Relaxed structures from a DFT study of gaseous SiH2(AsH3); name: (arsine)dihydridosilicon

They can include metastable forms and fragments. An ion may have rearranged or come apart. Learned potentials proposed many of the starting structures.

The neutral form of SiH2(AsH3) (1 As, 5 H and 1 Si atoms, singlet), relaxed in ωB97X-D3(BJ):
7
pbc="F F F"
Si -1.742 -0.06 -0.069
H -1.502 -0.546 1.352
H -1.525 1.406 0.278
As 0.657 -0.154 -0.296
H 1.626 0.417 0.705
H 1.229 0.463 -1.54
H 1.255 -1.526 -0.43

The neutral form of SiH(AsH3) (1 As, 4 H and 1 Si atoms, doublet), relaxed in ωB97X-D3(BJ):
6
pbc="F F F"
Si 0.319 -1.759 -0.925
H 0.928 -0.732 -1.88
As -0.186 0.189 0.385
H -1.095 1.264 -0.158
H -0.886 -0.048 1.694
H 0.919 1.086 0.883

The cation of SiH(AsH3) (1 As, 4 H and 1 Si atoms, charge +1, singlet), relaxed in ωB97X-D3(BJ):
6
pbc="F F F"
Si 0.315 -1.783 -0.874
H 0.914 -0.789 -1.845
As -0.215 0.249 0.446
H -1.085 1.221 -0.283
H -0.916 0.042 1.747
H 0.987 1.06 0.808

The anion of SiH(AsH3) (1 As, 4 H and 1 Si atoms, charge -1, singlet), relaxed in ωB97X-D3(BJ):
6
pbc="F F F"
Si 0.295 -1.773 -0.811
H 0.934 -0.896 -1.906
As -0.153 0.181 0.316
H -1.08 1.349 -0.126
H -0.859 -0.067 1.631
H 0.863 1.206 0.896
